Relaxed crystal structures

Sn3Sb4 (P-43m), relaxed in r2SCAN+rVV10:
{"group": "P-43m", "cell": {"a": 6.211}, "sites": [["Sn", "3c", 0, 0.5, 0.5], ["Sb", "4e", 0.2126, 0.2126, 0.2126]]}

GaSnSb (P63mc), relaxed in r2SCAN+rVV10:
{"group": "P6_3mc", "cell": {"a": 4.41, "c": 21.823}, "sites": [["Ga", "2b", "1/3", "2/3", 0], ["Sb", "2b", "1/3", "2/3", 0.1216], ["Ga", "2b", "1/3", "2/3", 0.6615], ["Sn", "2b", "1/3", "2/3", 0.7829], ["Sn", "2b", "1/3", "2/3", 0.3316], ["Sb", "2b", "1/3", "2/3", 0.4612]]}

GaSn2Sb (P3m1), relaxed in r2SCAN+rVV10:
{"group": "P3m1", "cell": {"a": 4.463, "c": 7.358}, "sites": [["Ga", "1b", "1/3", "2/3", 0], ["Sn", "1b", "1/3", "2/3", 0.3604], ["Sn", "1c", "2/3", "1/3", 0.5], ["Sb", "1c", "2/3", "1/3", 0.8852]]}

Sn2Sb (R-3m), relaxed in r2SCAN+rVV10:
{"group": "R-3m", "cell": {"a": 4.509, "c": 34.461}, "sites": [["Sn", "6c", 0, 0, 0.3477], ["Sn", "6c", 0, 0, 0.4297], ["Sb", "6c", 0, 0, 0.1324]]}

GaSnSb (P63/mmc), relaxed in r2SCAN+rVV10:
{"group": "P6_3/mmc", "cell": {"a": 4.435, "c": 21.767}, "sites": [["Ga", "4e", 0, 0, 0.1932], ["Sb", "4f", "1/3", "2/3", 0.1526], ["Sn", "4f", "1/3", "2/3", 0.0235]]}

Sn3Sb2Se3 (Pm-3m), relaxed in r2SCAN+rVV10:
{"group": "Pm-3m", "cell": {"a": 5.998}, "sites": [["Sb", "1a", 0, 0, 0], ["Sn", "3c", 0, 0.5, 0.5], ["Sb", "1b", 0.5, 0.5, 0.5], ["Se", "3d", 0.5, 0, 0]]}

GaSn4Sb (P63mc), relaxed in r2SCAN+rVV10:
{"group": "P6_3mc", "cell": {"a": 4.517, "c": 22.282}, "sites": [["Ga", "2b", "1/3", "2/3", 0], ["Sn", "2b", "1/3", "2/3", 0.1192], ["Sn", "2b", "1/3", "2/3", 0.6646], ["Sn", "2b", "1/3", "2/3", 0.7915], ["Sn", "2b", "1/3", "2/3", 0.3359], ["Sb", "2b", "1/3", "2/3", 0.4631]]}
